Relaxed surfaces of As7Zr6Co4Na (P3m1)

Miller indices refer to the conventional cell with roughly a = 4.0 Å, c = 23.5 Å. A slab's termination, or an adsorbate's site, needn't be the most stable one. Unless it was free, the lattice is the bulk crystal's, which may come from another functional.

A (0001) slab (7 As, 4 Co, 1 Na and 6 Zr atoms), relaxed in r2SCAN with the first 11 atoms held:
18
Lattice="4.057 0 0 -2.0285 3.5135 0 0 0 36.4841" pbc="T T F"
Zr 0 0 12.286
As 2.029 1.171 13.973
Co 0 0 14.825
Zr 0 2.342 15.671
As 0 0 17.353
Co 0 2.342 18.206
Zr 2.029 1.171 19.048
As 0 2.342 20.748
Co 2.029 1.171 21.557
Zr 0 0 22.517
As 2.029 1.171 24.009
As 0 0 7.563
Zr 2.029 1.171 8.757
As 0 2.342 10.646
Co 2.029 1.171 11.431
Zr 0 2.342 25.585
As 0 0 27.037
Na 2.029 1.171 28.589
